Relaxed structures: Pmc21 AlInN2(100) [wurtzite (11-20)] on Pm-3m CsAu(110)

3 cells of AlInN2(100) on 4 of CsAu(110), with [010] along [1-10]; the film is strained by +4.6% and +3.3% in the plane and −2.1% along its normal. The learned potential PET-MAD placed the film on the substrate, for up to three pairs of terminations. DFT then relaxed up to 6 Å on each side of the interface, with the rest of the substrate held and the rest of the film rigid, and the same atoms of each slab alone.

The interface (36 Al, 32 Au, 32 Cs, 36 In and 72 N atoms), relaxed in r2SCAN+rVV10:
208
Lattice="0 5.9535 0 -16.839 0 0 0 0 56" pbc="T T F"
Cs -16.837 2.978 7.508
Cs -12.627 2.978 7.508
Cs -8.417 2.978 7.508
Cs -4.208 2.978 7.508
Au -14.737 0.001 7.69
Au -10.528 0.001 7.69
Au -6.318 0.001 7.69
Au -2.108 0.001 7.69
Au -14.738 2.978 10.466
Au -10.528 2.978 10.466
Au -6.319 2.978 10.466
Au -2.109 2.978 10.466
Cs -12.63 0.001 10.562
Cs -8.42 0.001 10.562
Cs -4.211 0.001 10.562
Cs -0.001 0.001 10.562
Au -14.734 0 13.484
Au -10.524 0 13.484
Au -6.315 0 13.484
Au -2.105 0 13.484
Cs -12.629 2.977 13.484
Cs -8.419 2.977 13.484
Cs -4.21 2.977 13.484
Cs 0 2.977 13.484
Cs -12.629 0 16.46
Cs -8.419 0 16.46
Cs -4.21 0 16.46
Cs 0 0 16.46
Au -14.734 2.977 16.46
Au -10.524 2.977 16.46
Au -6.315 2.977 16.46
Au -2.105 2.977 16.46
Au -14.734 0 19.437
Au -10.524 0 19.437
Au -6.315 0 19.437
Au -2.105 0 19.437
Cs -12.629 2.977 19.437
Cs -8.419 2.977 19.437
Cs -4.21 2.977 19.437
Cs 0 2.977 19.437
Cs -12.629 0 22.414
Cs -8.419 0 22.414
Cs -4.21 0 22.414
Cs 0 0 22.414
Au -14.734 2.977 22.414
Au -10.524 2.977 22.414
Au -6.315 2.977 22.414
Au -2.105 2.977 22.414
Cs -12.62 2.925 25.314
Cs -8.438 2.939 25.342
Cs -4.202 3.007 25.318
Cs -0.017 2.989 25.347
Au -14.719 0.01 25.421
Au -10.496 5.914 25.446
Au -6.303 5.92 25.42
Au -2.073 0.011 25.454
Au -6.301 2.913 28.205
Au -14.705 3.001 28.206
Au -10.636 2.496 28.334
Au -2.219 3.433 28.332
Cs -8.284 0.022 28.408
Cs -4.109 0.329 28.389
Cs -12.527 5.597 28.386
Cs -16.691 5.895 28.413
In -11.779 2.095 30.864
In -6.221 2.17 30.903
In -14.638 3.744 30.904
In -3.36 3.821 30.863
N -13.847 1.799 30.974
N -2.714 1.802 30.969
N -8.293 1.867 30.991
In -0.672 2.133 31.023
In -9.092 3.783 31.022
N -16.711 4.047 30.991
N -11.135 4.114 30.969
N -5.428 4.114 30.975
N -16.496 0.777 32.388
N -10.884 0.797 32.393
N -5.289 0.815 32.375
Al -14.535 0.882 32.433
Al -6.115 5.032 32.433
N -13.708 5.1 32.375
N -8.077 5.138 32.387
N -2.464 5.118 32.392
Al -8.938 0.909 32.456
Al -3.34 0.887 32.456
Al -11.759 5.029 32.457
Al -0.518 5.006 32.456
In -11.776 1.941 34.041
In -6.157 1.945 34.047
In -14.576 3.97 34.047
In -3.356 3.974 34.041
N -14.019 1.825 34.082
N -8.402 1.839 34.093
N -2.79 1.83 34.086
In -0.543 1.933 34.069
In -8.961 3.982 34.068
N -16.821 4.076 34.093
N -11.209 4.086 34.086
N -5.6 4.091 34.082
N -16.537 0.759 35.669
N -10.924 0.759 35.669
N -5.311 0.759 35.669
Al -14.591 0.922 35.669
Al -8.978 0.922 35.669
Al -3.365 0.922 35.669
Al -11.783 4.994 35.669
Al -6.17 4.994 35.669
Al -0.557 4.994 35.669
N -13.729 5.156 35.669
N -8.116 5.156 35.669
N -2.503 5.156 35.669
N -14.02 1.843 37.279
N -8.407 1.843 37.279
N -2.794 1.843 37.279
In -11.773 1.929 37.279
In -6.16 1.929 37.279
In -0.547 1.929 37.279
In -14.58 3.986 37.279
In -8.967 3.986 37.279
In -3.354 3.986 37.279
N -16.825 4.072 37.279
N -11.212 4.072 37.279
N -5.599 4.072 37.279
N -16.537 0.759 38.889
N -10.924 0.759 38.889
N -5.311 0.759 38.889
Al -14.591 0.922 38.889
Al -8.978 0.922 38.889
Al -3.365 0.922 38.889
Al -11.783 4.994 38.889
Al -6.17 4.994 38.889
Al -0.557 4.994 38.889
N -13.729 5.156 38.889
N -8.116 5.156 38.889
N -2.503 5.156 38.889
N -14.02 1.843 40.499
N -8.407 1.843 40.499
N -2.794 1.843 40.499
In -11.773 1.929 40.5
In -6.16 1.929 40.5
In -0.547 1.929 40.5
In -14.58 3.986 40.499
In -8.967 3.986 40.499
In -3.354 3.986 40.499
N -16.825 4.072 40.499
N -11.212 4.072 40.499
N -5.599 4.072 40.499
N -16.537 0.759 42.109
N -10.924 0.759 42.109
N -5.311 0.759 42.109
Al -14.591 0.922 42.109
Al -8.978 0.922 42.109
Al -3.365 0.922 42.109
Al -11.783 4.994 42.109
Al -6.17 4.994 42.109
Al -0.557 4.994 42.109
N -13.729 5.156 42.11
N -8.116 5.156 42.11
N -2.503 5.156 42.11
N -14.02 1.843 43.72
N -8.407 1.843 43.72
N -2.794 1.843 43.72
In -11.773 1.929 43.72
In -6.16 1.929 43.72
In -0.547 1.929 43.72
In -14.58 3.986 43.719
In -8.967 3.986 43.719
In -3.354 3.986 43.719
N -16.825 4.072 43.719
N -11.212 4.072 43.719
N -5.599 4.072 43.719
N -16.534 0.778 45.34
N -10.921 0.778 45.34
N -5.308 0.778 45.34
Al -14.583 0.914 45.293
Al -8.97 0.914 45.293
Al -3.357 0.914 45.293
Al -11.776 5 45.292
Al -6.163 5 45.292
Al -0.55 5 45.292
N -13.727 5.134 45.34
N -8.114 5.134 45.34
N -2.501 5.134 45.34
N -13.98 1.864 46.908
N -8.367 1.864 46.908
N -2.754 1.864 46.908
N -16.788 4.05 46.909
N -11.175 4.05 46.909
N -5.562 4.05 46.909
In -11.739 1.959 47.031
In -6.126 1.959 47.031
In -0.513 1.959 47.031
In -14.547 3.955 47.032
In -8.934 3.955 47.032
In -3.321 3.955 47.032
Al -14.642 0.695 48.224
Al -9.029 0.695 48.224
Al -3.416 0.695 48.224
Al -11.835 5.22 48.225
Al -6.222 5.22 48.225
Al -0.609 5.22 48.225
N -16.415 0.717 48.498
N -10.802 0.717 48.498
N -5.189 0.717 48.498
N -13.609 5.197 48.498
N -7.996 5.197 48.498
N -2.383 5.197 48.498

The strained slab of Pmc21 AlInN2(100) [wurtzite (11-20)] alone (36 Al, 36 In and 72 N atoms), relaxed in r2SCAN+rVV10:
144
Lattice="0 5.9535 0 -16.839 0 0 0 0 30.72" pbc="T T F"
N -13.924 1.912 6.591
N -8.311 1.911 6.591
N -2.699 1.911 6.591
In -11.86 2.057 6.614
In -6.246 2.056 6.614
In -0.634 2.057 6.614
In -14.666 3.859 6.615
In -9.053 3.859 6.615
In -3.44 3.859 6.615
N -16.731 4.005 6.592
N -11.118 4.005 6.592
N -5.505 4.005 6.592
N -16.494 0.755 8.031
N -10.881 0.755 8.031
N -5.268 0.755 8.031
N -13.688 5.162 8.031
N -8.075 5.162 8.031
N -2.462 5.162 8.031
Al -14.55 0.93 8.057
Al -8.937 0.93 8.057
Al -3.324 0.93 8.057
Al -11.744 4.987 8.057
Al -6.131 4.987 8.057
Al -0.518 4.987 8.057
N -14.013 1.842 9.716
N -8.4 1.842 9.716
N -2.787 1.842 9.716
In -11.765 1.93 9.694
In -6.152 1.93 9.694
In -0.538 1.93 9.694
In -14.571 3.988 9.694
In -8.958 3.988 9.694
In -3.345 3.988 9.694
N -16.819 4.075 9.716
N -11.206 4.075 9.716
N -5.593 4.075 9.716
N -16.525 0.76 11.302
N -10.912 0.76 11.302
N -5.299 0.76 11.302
Al -14.58 0.923 11.302
Al -8.967 0.923 11.302
Al -3.354 0.923 11.302
Al -11.772 4.995 11.302
Al -6.159 4.995 11.302
Al -0.546 4.995 11.302
N -13.718 5.157 11.302
N -8.105 5.157 11.302
N -2.492 5.157 11.302
N -14.009 1.845 12.912
N -8.396 1.845 12.912
N -2.783 1.845 12.912
In -11.762 1.93 12.912
In -6.149 1.93 12.912
In -0.536 1.93 12.912
In -14.569 3.988 12.912
In -8.956 3.988 12.912
In -3.343 3.988 12.912
N -16.814 4.074 12.912
N -11.201 4.074 12.912
N -5.588 4.074 12.912
N -16.525 0.76 14.522
N -10.912 0.76 14.522
N -5.299 0.76 14.522
Al -14.58 0.923 14.522
Al -8.967 0.923 14.522
Al -3.354 0.923 14.522
Al -11.772 4.995 14.522
Al -6.159 4.995 14.522
Al -0.546 4.995 14.522
N -13.718 5.157 14.522
N -8.105 5.157 14.522
N -2.492 5.157 14.522
N -14.009 1.845 16.132
N -8.396 1.845 16.132
N -2.783 1.845 16.132
In -11.762 1.93 16.133
In -6.149 1.93 16.133
In -0.536 1.93 16.133
In -14.569 3.988 16.132
In -8.956 3.988 16.132
In -3.343 3.988 16.132
N -16.814 4.074 16.132
N -11.201 4.074 16.132
N -5.588 4.074 16.132
N -16.525 0.76 17.742
N -10.912 0.76 17.742
N -5.299 0.76 17.742
Al -14.58 0.923 17.742
Al -8.967 0.923 17.742
Al -3.354 0.923 17.742
Al -11.772 4.995 17.742
Al -6.159 4.995 17.742
Al -0.546 4.995 17.742
N -13.718 5.157 17.743
N -8.105 5.157 17.743
N -2.492 5.157 17.743
N -14.009 1.845 19.353
N -8.396 1.845 19.353
N -2.783 1.845 19.353
In -11.762 1.93 19.353
In -6.149 1.93 19.353
In -0.536 1.93 19.353
In -14.569 3.988 19.352
In -8.956 3.988 19.352
In -3.343 3.988 19.352
N -16.814 4.074 19.352
N -11.201 4.074 19.352
N -5.588 4.074 19.352
Al -14.572 0.915 20.926
Al -8.959 0.915 20.926
Al -3.345 0.915 20.926
Al -11.765 5.001 20.925
Al -6.152 5.001 20.925
Al -0.539 5.001 20.925
N -16.523 0.78 20.973
N -10.91 0.78 20.973
N -5.297 0.78 20.973
N -13.716 5.136 20.973
N -8.102 5.136 20.973
N -2.49 5.136 20.973
N -13.969 1.865 22.541
N -8.356 1.865 22.541
N -2.743 1.865 22.541
N -16.777 4.052 22.542
N -11.164 4.052 22.542
N -5.551 4.052 22.542
In -11.727 1.96 22.664
In -6.114 1.96 22.664
In -0.501 1.96 22.664
In -14.536 3.956 22.665
In -8.923 3.956 22.665
In -3.31 3.956 22.665
Al -14.63 0.696 23.857
Al -9.017 0.696 23.857
Al -3.404 0.696 23.857
Al -11.823 5.221 23.858
Al -6.21 5.221 23.858
Al -0.597 5.221 23.858
N -16.404 0.719 24.131
N -10.791 0.719 24.131
N -5.178 0.719 24.131
N -13.598 5.199 24.131
N -7.985 5.199 24.131
N -2.372 5.199 24.131

The interface (36 Al, 32 Au, 32 Cs, 36 In and 72 N atoms), relaxed in r2SCAN+rVV10:
208
Lattice="0 5.9535 0 -16.839 0 0 0 0 56" pbc="T T F"
Cs -16.837 2.978 7.488
Cs -12.627 2.978 7.488
Cs -8.417 2.978 7.488
Cs -4.208 2.978 7.488
Au -14.737 0.001 7.67
Au -10.528 0.001 7.67
Au -6.318 0.001 7.67
Au -2.108 0.001 7.67
Au -14.738 2.978 10.446
Au -10.528 2.978 10.446
Au -6.319 2.978 10.446
Au -2.109 2.978 10.446
Cs -12.63 0.001 10.542
Cs -8.42 0.001 10.542
Cs -4.211 0.001 10.542
Cs -0.001 0.001 10.542
Au -14.734 0 13.463
Au -10.524 0 13.463
Au -6.315 0 13.463
Au -2.105 0 13.463
Cs -12.629 2.977 13.463
Cs -8.419 2.977 13.463
Cs -4.21 2.977 13.463
Cs 0 2.977 13.463
Cs -12.629 0 16.44
Cs -8.419 0 16.44
Cs -4.21 0 16.44
Cs 0 0 16.44
Au -14.734 2.977 16.44
Au -10.524 2.977 16.44
Au -6.315 2.977 16.44
Au -2.105 2.977 16.44
Au -14.734 0 19.417
Au -10.524 0 19.417
Au -6.315 0 19.417
Au -2.105 0 19.417
Cs -12.629 2.977 19.417
Cs -8.419 2.977 19.417
Cs -4.21 2.977 19.417
Cs 0 2.977 19.417
Cs -12.629 0 22.393
Cs -8.419 0 22.393
Cs -4.21 0 22.393
Cs 0 0 22.393
Au -14.734 2.977 22.393
Au -10.524 2.977 22.393
Au -6.315 2.977 22.393
Au -2.105 2.977 22.393
Au -14.791 5.799 25.116
Cs -0.025 2.842 25.34
Au -10.474 5.893 25.286
Au -2.186 5.883 25.288
Au -6.321 0.003 25.444
Cs -12.695 2.806 25.369
Cs -8.388 2.998 25.434
Cs -4.217 2.95 25.497
Cs -12.843 5.575 27.996
Cs -16.799 5.642 28.082
Au -14.794 2.639 28.264
Cs -4.037 5.926 28.369
Cs -8.656 0.291 28.451
Au -1.839 2.804 28.886
Au -6.777 3.157 28.972
Au -12.26 2.483 29.555
N -9.801 4.248 30.945
N -1.454 5.596 30.927
N -15.485 4.151 30.974
N -4.262 4.187 30.988
N -12.689 5.532 31.006
N -7.063 5.668 30.964
Al -2.432 4.026 31.091
Al -7.992 4.071 31.116
Al -13.663 3.973 31.153
Al -10.914 5.623 31.318
Al -16.532 5.559 31.38
Al -5.323 5.584 31.405
In -2.382 0.862 32.444
In -10.839 2.921 32.365
In -13.617 0.849 32.458
In -8.028 0.892 32.483
In -16.425 2.878 32.455
In -5.192 2.893 32.459
N -15.86 0.797 32.624
N -10.252 0.834 32.613
N -4.614 0.817 32.632
N -13.083 2.952 32.642
N -7.428 2.997 32.576
N -1.831 2.977 32.566
N -15.613 4.077 34.147
N -10.001 4.074 34.119
N -4.375 4.081 34.147
N -7.174 5.668 34.148
N -1.565 5.664 34.145
Al -13.656 3.934 34.195
Al -8.05 3.94 34.172
Al -2.423 3.933 34.171
N -12.795 5.66 34.162
Al -16.46 5.804 34.228
Al -10.852 5.807 34.212
Al -5.229 5.808 34.232
N -15.896 0.788 35.775
N -10.283 0.788 35.775
N -4.67 0.788 35.775
In -13.649 0.874 35.776
In -8.036 0.874 35.776
In -2.423 0.874 35.776
In -16.455 2.932 35.775
In -10.842 2.932 35.775
In -5.229 2.932 35.775
N -13.088 3.017 35.775
N -7.475 3.017 35.775
N -1.862 3.017 35.775
Al -13.659 3.939 37.385
Al -8.046 3.939 37.385
Al -2.433 3.939 37.385
N -15.604 4.101 37.386
N -9.991 4.101 37.386
N -4.378 4.101 37.386
N -12.799 5.658 37.385
N -7.186 5.658 37.385
N -1.573 5.658 37.385
Al -16.466 5.821 37.385
Al -10.854 5.821 37.385
Al -5.241 5.821 37.385
N -15.896 0.788 38.995
N -10.283 0.788 38.995
N -4.67 0.788 38.995
In -13.649 0.874 38.996
In -8.036 0.874 38.996
In -2.423 0.874 38.996
In -16.455 2.932 38.995
In -10.842 2.932 38.995
In -5.229 2.932 38.995
N -13.088 3.017 38.995
N -7.475 3.017 38.995
N -1.862 3.017 38.995
Al -13.659 3.939 40.606
Al -8.046 3.939 40.606
Al -2.433 3.939 40.606
N -15.604 4.101 40.606
N -9.991 4.101 40.606
N -4.378 4.101 40.606
N -12.799 5.658 40.606
N -7.186 5.658 40.606
N -1.573 5.658 40.606
Al -16.466 5.821 40.606
Al -10.854 5.821 40.606
Al -5.241 5.821 40.606
N -15.896 0.788 42.216
N -10.283 0.788 42.216
N -4.67 0.788 42.216
In -13.649 0.874 42.216
In -8.036 0.874 42.216
In -2.423 0.874 42.216
In -16.455 2.932 42.215
In -10.842 2.932 42.215
In -5.229 2.932 42.215
N -13.088 3.017 42.215
N -7.475 3.017 42.215
N -1.862 3.017 42.215
Al -13.659 3.939 43.826
Al -8.046 3.939 43.826
Al -2.433 3.939 43.826
N -15.604 4.101 43.826
N -9.991 4.101 43.826
N -4.378 4.101 43.826
N -12.799 5.658 43.826
N -7.186 5.658 43.826
N -1.573 5.658 43.826
Al -16.466 5.821 43.826
Al -10.854 5.821 43.826
Al -5.241 5.821 43.826
N -15.9 0.786 45.419
N -10.287 0.786 45.419
N -4.675 0.786 45.419
In -13.65 0.874 45.424
In -8.037 0.874 45.424
In -2.424 0.874 45.424
In -16.456 2.929 45.421
In -10.843 2.929 45.421
In -5.23 2.929 45.421
N -13.093 3.018 45.419
N -7.48 3.018 45.419
N -1.867 3.018 45.419
Al -13.632 3.934 47.069
Al -8.019 3.934 47.069
Al -2.406 3.934 47.069
N -15.577 4.101 47.094
N -9.964 4.101 47.094
N -4.351 4.101 47.094
N -12.773 5.655 47.096
N -7.16 5.655 47.096
N -1.547 5.655 47.096
Al -16.439 5.822 47.071
Al -10.826 5.822 47.071
Al -5.213 5.822 47.071
N -15.805 0.846 48.539
N -10.192 0.846 48.539
N -4.579 0.846 48.539
In -13.749 1.011 48.5
In -8.136 1.011 48.5
In -2.523 1.011 48.5
In -16.556 2.789 48.494
In -10.943 2.789 48.494
In -5.33 2.789 48.494
N -13 2.955 48.538
N -7.387 2.955 48.538
N -1.774 2.955 48.538

The strained slab of Pmc21 AlInN2(100) [wurtzite (11-20)] alone (36 Al, 36 In and 72 N atoms), relaxed in r2SCAN+rVV10:
144
Lattice="0 5.9535 0 -16.839 0 0 0 0 30.72" pbc="T T F"
N -15.555 4.075 6.589
N -9.941 4.074 6.589
N -4.329 4.075 6.589
N -12.747 5.547 6.59
N -7.135 5.548 6.59
N -1.521 5.548 6.589
Al -13.78 4.096 6.861
Al -8.167 4.097 6.862
Al -2.554 4.098 6.861
Al -16.586 5.527 6.863
Al -10.973 5.526 6.864
Al -5.36 5.527 6.863
In -13.684 0.836 8.055
In -8.071 0.837 8.056
In -2.459 0.837 8.055
In -16.492 2.833 8.054
In -10.879 2.832 8.054
In -5.268 2.833 8.054
N -15.926 0.743 8.178
N -10.312 0.742 8.178
N -4.7 0.742 8.178
N -13.12 2.928 8.177
N -7.507 2.928 8.177
N -1.894 2.929 8.177
N -15.672 4.012 9.746
N -10.059 4.012 9.746
N -4.446 4.012 9.746
N -12.866 5.61 9.747
N -7.253 5.61 9.747
N -1.64 5.61 9.747
Al -13.721 3.878 9.793
Al -8.108 3.878 9.793
Al -2.495 3.878 9.793
Al -16.528 5.745 9.793
Al -10.915 5.745 9.793
Al -5.302 5.745 9.793
N -15.966 0.721 11.367
N -10.353 0.721 11.367
N -4.74 0.721 11.367
In -13.719 0.806 11.367
In -8.106 0.806 11.367
In -2.493 0.806 11.367
In -16.526 2.864 11.366
N -13.158 2.95 11.366
In -10.913 2.864 11.366
N -7.545 2.95 11.366
In -5.3 2.864 11.366
N -1.932 2.95 11.366
Al -13.729 3.871 12.977
Al -8.116 3.871 12.977
Al -2.503 3.871 12.977
N -15.675 4.034 12.977
N -10.062 4.034 12.977
N -4.449 4.034 12.977
N -12.869 5.59 12.977
N -7.256 5.59 12.977
N -1.643 5.59 12.977
Al -16.537 5.753 12.977
Al -10.924 5.753 12.977
Al -5.311 5.753 12.977
N -15.966 0.721 14.587
N -10.353 0.721 14.587
N -4.74 0.721 14.587
In -13.719 0.806 14.587
In -8.106 0.806 14.587
In -2.493 0.806 14.587
In -16.526 2.864 14.587
N -13.158 2.95 14.587
In -10.913 2.864 14.587
N -7.545 2.95 14.587
In -5.3 2.864 14.587
N -1.932 2.95 14.587
Al -13.729 3.871 16.197
Al -8.116 3.871 16.197
Al -2.503 3.871 16.197
N -15.675 4.034 16.197
N -10.062 4.034 16.197
N -4.449 4.034 16.197
N -12.869 5.59 16.197
N -7.256 5.59 16.197
N -1.643 5.59 16.197
Al -16.537 5.753 16.197
Al -10.924 5.753 16.197
Al -5.311 5.753 16.197
N -15.966 0.721 17.807
N -10.353 0.721 17.807
N -4.74 0.721 17.807
In -13.719 0.806 17.808
In -8.106 0.806 17.808
In -2.493 0.806 17.808
In -16.526 2.864 17.807
N -13.158 2.95 17.807
In -10.913 2.864 17.807
N -7.545 2.95 17.807
In -5.3 2.864 17.807
N -1.932 2.95 17.807
Al -13.729 3.871 19.417
Al -8.116 3.871 19.417
Al -2.503 3.871 19.417
N -15.675 4.034 19.418
N -10.062 4.034 19.418
N -4.449 4.034 19.418
N -12.869 5.59 19.417
N -7.256 5.59 19.417
N -1.643 5.59 19.417
Al -16.537 5.753 19.417
Al -10.924 5.753 19.417
Al -5.311 5.753 19.417
N -15.971 0.718 21.011
N -10.358 0.718 21.011
N -4.745 0.718 21.011
In -13.72 0.807 21.015
In -8.107 0.807 21.015
In -2.494 0.807 21.015
In -16.526 2.862 21.013
In -10.913 2.862 21.013
In -5.3 2.862 21.013
N -13.163 2.951 21.01
N -7.55 2.951 21.01
N -1.937 2.951 21.01
Al -13.702 3.866 22.66
Al -8.089 3.866 22.66
Al -2.476 3.866 22.66
N -15.648 4.033 22.686
N -10.035 4.033 22.686
N -4.422 4.033 22.686
N -12.843 5.588 22.688
N -7.23 5.588 22.688
N -1.617 5.588 22.688
Al -16.51 5.754 22.662
Al -10.897 5.754 22.662
Al -5.284 5.754 22.662
N -15.876 0.779 24.131
N -10.262 0.779 24.131
N -4.649 0.779 24.131
In -13.819 0.944 24.092
In -8.206 0.944 24.092
In -2.593 0.944 24.092
In -16.626 2.722 24.086
In -11.013 2.722 24.086
In -5.4 2.722 24.086
N -13.07 2.887 24.129
N -7.457 2.887 24.129
N -1.844 2.887 24.129
